Relaxed structures: R-3m PdCoO2(0001) on P42/mnm SnO2(101)

4 cells of PdCoO2(0001) on 1 of SnO2(101), with [10-10] along [010]; the film is strained by +1.7% and −2.6% in the plane and +0.4% along its normal. The learned potential PET-MAD placed the film on the substrate, for up to three pairs of terminations. DFT then relaxed up to 6 Å on each side of the interface, with the rest of the substrate held and the rest of the film rigid, and the same atoms of each slab alone.

The interface (8 Co, 44 O, 8 Pd and 14 Sn atoms), relaxed in r2SCAN+rVV10:
74
Lattice="4.7519 0 0 0 5.7317 0 0 0 43.2" pbc="T T F"
O 0.876 0.989 7.014
O 1.494 3.851 7.013
Sn 2.195 2.227 7.887
Sn 0.182 5.092 7.887
O 3.286 0.513 8.585
O 3.84 3.379 8.587
O 1.455 2.027 9.768
O 0.92 4.892 9.769
Sn 2.407 0.357 10.494
Sn 4.72 3.222 10.495
O 3.825 1.568 11.315
O 3.3 4.433 11.313
O 1.452 0.232 12.342
O 0.923 3.098 12.342
Sn 0 1.436 13.154
Sn 2.376 4.302 13.154
O 3.3 2.64 13.966
O 3.828 5.506 13.966
O 0.923 1.306 14.999
O 1.452 4.172 14.999
Sn 2.376 2.51 15.811
Sn 0 5.376 15.811
O 3.3 0.848 16.623
O 3.828 3.714 16.623
O 1.452 2.38 17.656
O 0.923 5.246 17.656
Sn 2.376 0.718 18.468
Sn 0 3.584 18.468
O 3.828 1.922 19.28
O 3.3 4.788 19.28
O 1.46 0.59 20.315
O 0.918 3.456 20.314
Sn 4.738 1.789 21.118
Sn 2.391 4.655 21.119
O 3.848 0.121 21.947
O 3.281 2.984 21.947
O 0.916 1.668 22.951
O 1.46 4.535 22.952
Sn 2.335 2.853 23.791
Sn 0.042 5.719 23.792
O 3.271 1.17 24.526
O 3.859 4.034 24.528
Pd 1.108 0.008 26.269
Pd 1.269 2.873 26.27
Pd 3.502 1.347 26.485
Pd 3.625 4.213 26.486
O 3.562 1.415 28.471
O 1.18 2.85 28.467
O 3.55 4.285 28.471
O 1.185 5.717 28.467
Co 0.413 1.417 29.43
Co 2.779 2.851 29.431
Co 0.412 4.285 29.429
Co 2.78 5.717 29.432
O 2.013 1.418 30.398
O 4.389 2.851 30.398
O 2.01 4.283 30.397
O 4.389 5.716 30.401
Pd 2.006 1.417 32.39
Pd 4.382 2.85 32.39
Pd 2.006 4.283 32.39
Pd 4.382 5.716 32.39
O 1.998 1.419 34.353
O 4.374 2.852 34.353
O 1.998 4.285 34.353
O 4.374 5.717 34.353
Co 3.603 1.42 35.346
Co 1.227 2.853 35.346
Co 3.603 4.285 35.346
Co 1.227 5.718 35.346
O 0.449 1.421 36.219
O 2.825 2.853 36.219
O 0.449 4.286 36.219
O 2.825 5.719 36.219

The strained slab of R-3m PdCoO2(0001) alone (8 Co, 16 O and 8 Pd atoms), relaxed in r2SCAN+rVV10:
32
Lattice="4.7519 0 0 0 5.7317 0 0 0 23.04" pbc="T T F"
Pd 3.602 1.415 6.608
Pd 1.226 2.848 6.608
Pd 3.602 4.281 6.608
Pd 1.226 5.714 6.608
O 3.563 1.411 8.656
O 1.188 2.844 8.656
O 3.563 4.277 8.656
O 1.188 5.71 8.656
Co 0.415 1.411 9.62
Co 2.791 2.844 9.62
Co 0.415 4.277 9.62
Co 2.791 5.71 9.62
O 2.019 1.411 10.589
O 4.396 2.844 10.589
O 2.019 4.277 10.589
O 4.396 5.71 10.589
Pd 2.013 1.412 12.591
Pd 4.389 2.845 12.591
Pd 2.013 4.278 12.591
Pd 4.389 5.711 12.591
O 2.005 1.414 14.554
O 4.381 2.847 14.554
O 2.005 4.279 14.554
O 4.381 5.712 14.554
Co 3.61 1.415 15.547
Co 1.234 2.848 15.547
Co 3.61 4.28 15.547
Co 1.234 5.713 15.547
O 0.456 1.416 16.419
O 2.832 2.849 16.419
O 0.456 4.281 16.419
O 2.832 5.714 16.419
